Relaxed surfaces of CaNi3Zn8 (I41/amd)

Miller indices refer to the conventional cell with roughly a = 10.3 Å, c = 6.6 Å. A slab's termination, or an adsorbate's site, needn't be the most stable one. Unless it was free, the lattice is the bulk crystal's, which may come from another functional.

A (101) slab (4 Ca, 12 Ni and 32 Zn atoms), relaxed in r2SCAN with the first 17 atoms held:
48
Lattice="7.9368 0 0 1.3868 7.8147 0 0 0 25.5069" pbc="T T F"
Ni 5.259 1.082 10.986
Ni 1.984 4.989 10.986
Ni 5.953 4.989 10.986
Ni 7.937 6.652 11.681
Zn 7.58 1.309 11.751
Zn 2.613 7.235 11.751
Zn 7.932 3.999 12.046
Zn 5.324 7.111 12.046
Zn 5.547 3.041 12.435
Zn 3.964 4.93 12.435
Ca 2.582 2.164 13.071
Zn 5.52 0.624 13.391
Zn 1.579 5.326 13.391
Ni 9.228 7.734 13.767
Zn 7.553 2.328 14.143
Zn 3.611 7.03 14.143
Ca 6.55 5.49 14.462
Ca 5.328 4.466 7.702
Zn 8.341 3.039 7.89
Zn 4.45 7.681 7.89
Ni 2.617 2.193 8.283
Zn 4.906 1.531 8.562
Zn 2.364 4.563 8.562
Ca 0.037 0.031 8.909
Zn 7.959 5.084 9.546
Zn 6.396 6.948 9.546
Zn 6.565 2.845 9.884
Zn 3.948 5.967 9.884
Zn 2.928 0.869 10.299
Zn 1.368 2.731 10.299
Ni 3.976 3.333 10.332
Zn 5.155 2.709 15.007
Zn 3.568 4.602 15.007
Zn 3.869 0.542 15.411
Zn 1.21 3.715 15.411
Ni 1.223 1.025 15.751
Zn 6.599 0.471 15.942
Zn 1.616 6.415 15.942
Ni 3.183 2.668 16.526
Ni 7.123 2.782 16.475
Ni 3.984 6.528 16.475
Ni 5.249 4.4 16.878
Zn 7.728 4.877 17.371
Zn 6.153 6.757 17.371
Zn 5.201 1.957 17.612
Zn 2.836 4.779 17.612
Zn 2.772 0.656 17.78
Zn 1.13 2.615 17.78

A (101) slab (4 Ca, 12 Ni and 32 Zn atoms), relaxed in r2SCAN with the first 24 atoms held:
48
Lattice="7.9368 0 0 1.3868 7.8147 0 0 0 25.5069" pbc="T T F"
Ca 5.328 4.466 6.452
Zn 8.341 3.039 6.64
Zn 4.45 7.681 6.64
Ni 2.617 2.193 7.033
Zn 4.906 1.531 7.312
Zn 2.364 4.563 7.312
Ca 0.037 0.031 7.659
Zn 7.959 5.084 8.296
Zn 6.396 6.948 8.296
Zn 6.565 2.845 8.634
Zn 3.948 5.967 8.634
Zn 2.928 0.869 9.049
Zn 1.368 2.731 9.049
Ni 3.976 3.333 9.082
Ni 5.259 1.082 9.736
Ni 1.984 4.989 9.736
Ni 5.953 4.989 9.736
Ni 7.937 6.652 10.431
Zn 7.58 1.309 10.501
Zn 2.613 7.235 10.501
Zn 7.932 3.999 10.796
Zn 5.324 7.111 10.796
Zn 5.547 3.041 11.185
Zn 3.964 4.93 11.185
Ca 2.594 2.175 11.868
Zn 5.558 0.615 12.148
Zn 1.576 5.365 12.148
Ni 9.228 7.734 12.604
Zn 7.571 2.324 12.875
Zn 3.611 7.048 12.875
Ca 6.586 5.52 13.208
Zn 5.173 2.72 13.753
Zn 3.582 4.618 13.753
Zn 3.884 0.546 14.158
Zn 1.217 3.729 14.158
Ni 1.237 1.037 14.509
Zn 6.606 0.48 14.732
Zn 1.627 6.42 14.732
Ni 7.139 2.793 15.217
Ni 3.998 6.541 15.217
Ni 3.195 2.678 15.265
Ni 5.265 4.413 15.619
Zn 7.738 4.885 16.125
Zn 6.162 6.765 16.125
Zn 5.211 1.984 16.364
Zn 2.863 4.784 16.364
Zn 2.789 0.669 16.527
Zn 1.146 2.629 16.527

A (101) slab (4 Ca, 12 Ni and 32 Zn atoms), relaxed in r2SCAN with the first 24 atoms held:
48
Lattice="7.9368 0 0 1.3868 7.8147 0 0 0 25.5069" pbc="T T F"
Zn 2.772 0.656 6.477
Zn 1.13 2.615 6.477
Zn 5.201 1.957 6.645
Zn 2.836 4.779 6.645
Zn 7.728 4.877 6.886
Zn 6.153 6.757 6.886
Ni 5.249 4.4 7.379
Ni 3.183 2.668 7.731
Ni 7.123 2.782 7.782
Ni 3.984 6.528 7.782
Zn 6.599 0.471 8.315
Zn 1.616 6.415 8.315
Ni 1.223 1.025 8.506
Zn 3.869 0.542 8.846
Zn 1.21 3.715 8.846
Zn 5.155 2.709 9.25
Zn 3.568 4.602 9.25
Ca 6.55 5.49 9.795
Zn 7.553 2.328 10.114
Zn 3.611 7.03 10.114
Ni 9.228 7.734 10.49
Zn 5.52 0.624 10.866
Zn 1.579 5.326 10.866
Ca 2.582 2.164 11.185
Zn 5.533 3.024 11.871
Zn 3.944 4.92 11.871
Zn 7.897 4.022 12.236
Zn 5.34 7.073 12.236
Zn 7.569 1.309 12.503
Ni 7.934 6.65 12.547
Zn 2.611 7.224 12.503
Ni 5.274 1.046 13.304
Ni 1.951 5.01 13.304
Ni 5.915 4.958 13.351
Zn 2.926 0.865 13.961
Zn 1.363 2.73 13.961
Ni 3.957 3.316 13.952
Zn 6.567 2.813 14.406
Zn 3.917 5.974 14.406
Zn 7.936 5.067 14.745
Zn 6.376 6.929 14.745
Ca 0.019 0.016 15.344
Zn 4.899 1.506 15.719
Zn 2.339 4.56 15.719
Ni 2.616 2.192 15.981
Zn 8.336 3.009 16.386
Zn 4.419 7.682 16.386
Ca 5.303 4.444 16.568

A (101) slab with C added as an adsorbate (1 C, 4 Ca, 12 Ni and 32 Zn atoms), relaxed in r2SCAN with the first 24 atoms held:
49
Lattice="7.9368 0 0 1.3868 7.8147 0 0 0 25.5069" pbc="T T F"
Zn 2.772 0.656 6.477
Zn 1.13 2.615 6.477
Zn 5.201 1.957 6.645
Zn 2.836 4.779 6.645
Zn 7.728 4.877 6.886
Zn 6.153 6.757 6.886
Ni 5.249 4.4 7.379
Ni 3.183 2.668 7.731
Ni 7.123 2.782 7.782
Ni 3.984 6.528 7.782
Zn 6.599 0.471 8.315
Zn 1.616 6.415 8.315
Ni 1.223 1.025 8.506
Zn 3.869 0.542 8.846
Zn 1.21 3.715 8.846
Zn 5.155 2.709 9.25
Zn 3.568 4.602 9.25
Ca 6.55 5.49 9.795
Zn 7.553 2.328 10.114
Zn 3.611 7.03 10.114
Ni 9.228 7.734 10.49
Zn 5.52 0.624 10.866
Zn 1.579 5.326 10.866
Ca 2.582 2.164 11.185
Zn 5.536 3.031 11.865
Zn 3.952 4.922 11.865
Zn 7.902 4.018 12.222
Zn 5.337 7.078 12.222
Zn 7.551 1.298 12.502
Ni 7.936 6.652 12.517
Zn 2.598 7.208 12.502
Ni 5.25 1.047 13.302
Ni 1.948 4.986 13.302
Ni 5.946 4.984 13.322
Zn 2.899 0.841 13.954
Zn 1.334 2.707 13.954
Ni 3.966 3.324 13.994
Zn 6.52 2.812 14.373
Zn 3.908 5.928 14.373
Zn 7.938 5.035 14.748
Zn 6.345 6.936 14.748
Ca 9.254 7.756 15.302
Zn 4.886 1.441 15.778
Zn 2.273 4.559 15.778
C 3.772 3.162 15.874
Ni 2.414 2.024 16.091
Zn 8.169 2.908 16.327
Zn 4.291 7.535 16.327
Ca 5.492 4.603 16.66

A (101) slab with C added as an adsorbate (1 C, 4 Ca, 12 Ni and 32 Zn atoms), relaxed in r2SCAN with the first 24 atoms held:
49
Lattice="7.9368 0 0 1.3868 7.8147 0 0 0 25.5069" pbc="T T F"
Zn 2.772 0.656 6.477
Zn 1.13 2.615 6.477
Zn 5.201 1.957 6.645
Zn 2.836 4.779 6.645
Zn 7.728 4.877 6.886
Zn 6.153 6.757 6.886
Ni 5.249 4.4 7.379
Ni 3.183 2.668 7.731
Ni 7.123 2.782 7.782
Ni 3.984 6.528 7.782
Zn 6.599 0.471 8.315
Zn 1.616 6.415 8.315
Ni 1.223 1.025 8.506
Zn 3.869 0.542 8.846
Zn 1.21 3.715 8.846
Zn 5.155 2.709 9.25
Zn 3.568 4.602 9.25
Ca 6.55 5.49 9.795
Zn 7.553 2.328 10.114
Zn 3.611 7.03 10.114
Ni 9.228 7.734 10.49
Zn 5.52 0.624 10.866
Zn 1.579 5.326 10.866
Ca 2.582 2.164 11.185
Zn 5.527 3.011 11.889
Zn 3.931 4.916 11.889
Zn 7.9 4.019 12.228
Zn 5.337 7.076 12.228
Zn 7.593 1.319 12.507
Ni 7.929 6.645 12.513
Zn 2.626 7.245 12.507
Ni 5.312 0.989 13.304
Ni 5.949 4.986 13.298
Ni 1.903 5.057 13.304
Zn 2.963 0.905 13.937
Zn 1.409 2.759 13.936
Ni 4.008 3.359 13.957
Zn 6.539 2.814 14.376
Zn 3.914 5.946 14.377
Zn 7.868 4.962 14.828
Zn 6.261 6.879 14.829
Ca 9.19 7.701 15.33
Zn 4.902 1.457 15.675
Zn 2.291 4.571 15.674
Ni 2.735 2.292 16.023
Zn 8.22 2.814 16.359
Zn 4.207 7.601 16.36
Ca 5.26 4.405 16.575
C 1.484 1.244 16.674

A (101) slab with C added as an adsorbate (1 C, 4 Ca, 12 Ni and 32 Zn atoms), relaxed in r2SCAN with the first 24 atoms held:
49
Lattice="7.9368 0 0 1.3868 7.8147 0 0 0 25.5069" pbc="T T F"
Ca 5.328 4.466 6.452
Zn 8.341 3.039 6.64
Zn 4.45 7.681 6.64
Ni 2.617 2.193 7.033
Zn 4.906 1.531 7.312
Zn 2.364 4.563 7.312
Ca 0.037 0.031 7.659
Zn 7.959 5.084 8.296
Zn 6.396 6.948 8.296
Zn 6.565 2.845 8.634
Zn 3.948 5.967 8.634
Zn 2.928 0.869 9.049
Zn 1.368 2.731 9.049
Ni 3.976 3.333 9.082
Ni 5.259 1.082 9.736
Ni 1.984 4.989 9.736
Ni 5.953 4.989 9.736
Ni 7.937 6.652 10.431
Zn 7.58 1.309 10.501
Zn 2.613 7.235 10.501
Zn 7.932 3.999 10.796
Zn 5.324 7.111 10.796
Zn 5.547 3.041 11.185
Zn 3.964 4.93 11.185
Ca 2.592 2.172 11.838
Zn 5.584 0.608 12.151
Zn 1.575 5.392 12.151
Ni 9.237 7.742 12.593
Zn 7.51 2.373 12.887
Zn 3.649 6.98 12.887
Ca 6.589 5.522 13.126
Zn 5.097 2.652 13.757
Zn 3.502 4.555 13.757
Zn 3.912 0.478 14.104
Zn 1.154 3.769 14.104
Ni 1.292 1.083 14.267
Zn 6.86 0.755 14.832
Zn 1.942 6.622 14.832
Ni 3.036 2.545 15.218
Ni 6.921 3.388 15.216
Ni 4.545 6.222 15.216
C 6.146 5.152 15.697
Ni 4.77 3.998 15.914
Zn 8.151 5.198 16.213
Zn 6.542 7.118 16.213
Zn 2.59 0.459 16.312
Zn 0.904 2.47 16.312
Zn 5.134 1.752 16.352
Zn 2.622 4.749 16.352

A (101) slab with O added as an adsorbate (4 Ca, 12 Ni, 1 O and 32 Zn atoms), relaxed in r2SCAN with the first 24 atoms held:
49
Lattice="7.9368 0 0 1.3868 7.8147 0 0 0 25.5069" pbc="T T F"
Zn 2.772 0.656 6.477
Zn 1.13 2.615 6.477
Zn 5.201 1.957 6.645
Zn 2.836 4.779 6.645
Zn 7.728 4.877 6.886
Zn 6.153 6.757 6.886
Ni 5.249 4.4 7.379
Ni 3.183 2.668 7.731
Ni 7.123 2.782 7.782
Ni 3.984 6.528 7.782
Zn 6.599 0.471 8.315
Zn 1.616 6.415 8.315
Ni 1.223 1.025 8.506
Zn 3.869 0.542 8.846
Zn 1.21 3.715 8.846
Zn 5.155 2.709 9.25
Zn 3.568 4.602 9.25
Ca 6.55 5.49 9.795
Zn 7.553 2.328 10.114
Zn 3.611 7.03 10.114
Ni 9.228 7.734 10.49
Zn 5.52 0.624 10.866
Zn 1.579 5.326 10.866
Ca 2.582 2.164 11.185
Zn 5.512 3.02 11.844
Zn 3.955 4.927 11.859
Zn 7.902 4.029 12.217
Zn 5.318 7.077 12.228
Zn 7.56 1.283 12.511
Ni 7.931 6.656 12.529
Zn 2.588 7.206 12.534
Ni 5.244 1.026 13.3
Ni 1.99 4.977 13.286
Ni 5.927 4.977 13.34
Ni 3.947 3.282 13.94
Zn 2.884 0.855 13.955
Zn 1.332 2.746 13.99
Zn 6.541 2.842 14.247
Zn 3.92 5.943 14.432
Zn 7.99 5.118 14.699
Zn 6.35 6.903 14.763
Ca 7.802 0.26 15.502
Zn 4.85 1.414 15.731
Zn 2.352 4.555 15.74
Ni 2.606 2.177 15.966
O 6.621 2.322 16.36
Zn 4.316 7.661 16.386
Zn 8.449 3.08 16.556
Ca 5.376 4.223 16.555

A (101) slab with O added as an adsorbate (4 Ca, 12 Ni, 1 O and 32 Zn atoms), relaxed in r2SCAN with the first 24 atoms held:
49
Lattice="7.9368 0 0 1.3868 7.8147 0 0 0 25.5069" pbc="T T F"
Zn 2.772 0.656 6.477
Zn 1.13 2.615 6.477
Zn 5.201 1.957 6.645
Zn 2.836 4.779 6.645
Zn 7.728 4.877 6.886
Zn 6.153 6.757 6.886
Ni 5.249 4.4 7.379
Ni 3.183 2.668 7.731
Ni 7.123 2.782 7.782
Ni 3.984 6.528 7.782
Zn 6.599 0.471 8.315
Zn 1.616 6.415 8.315
Ni 1.223 1.025 8.506
Zn 3.869 0.542 8.846
Zn 1.21 3.715 8.846
Zn 5.155 2.709 9.25
Zn 3.568 4.602 9.25
Ca 6.55 5.49 9.795
Zn 7.553 2.328 10.114
Zn 3.611 7.03 10.114
Ni 9.228 7.734 10.49
Zn 5.52 0.624 10.866
Zn 1.579 5.326 10.866
Ca 2.582 2.164 11.185
Zn 5.545 3.022 11.827
Zn 3.945 4.931 11.827
Zn 7.92 4.001 12.203
Zn 5.323 7.099 12.203
Zn 7.537 1.283 12.55
Ni 7.922 6.64 12.504
Zn 2.58 7.197 12.55
Ni 5.237 1.107 13.318
Ni 2.005 4.964 13.318
Ni 5.919 4.961 13.261
Ni 3.961 3.32 13.829
Zn 2.888 0.837 13.963
Zn 1.328 2.697 13.963
Zn 6.502 2.869 14.441
Zn 3.961 5.901 14.441
Zn 7.978 4.999 14.623
Zn 6.316 6.982 14.623
Ca 9.128 7.651 15.492
Zn 4.731 1.746 15.721
Zn 2.546 4.353 15.721
Ni 2.429 2.036 16.014
O 7.468 6.259 16.118
Zn 8.245 2.88 16.384
Zn 4.277 7.615 16.384
Ca 5.852 4.905 16.743
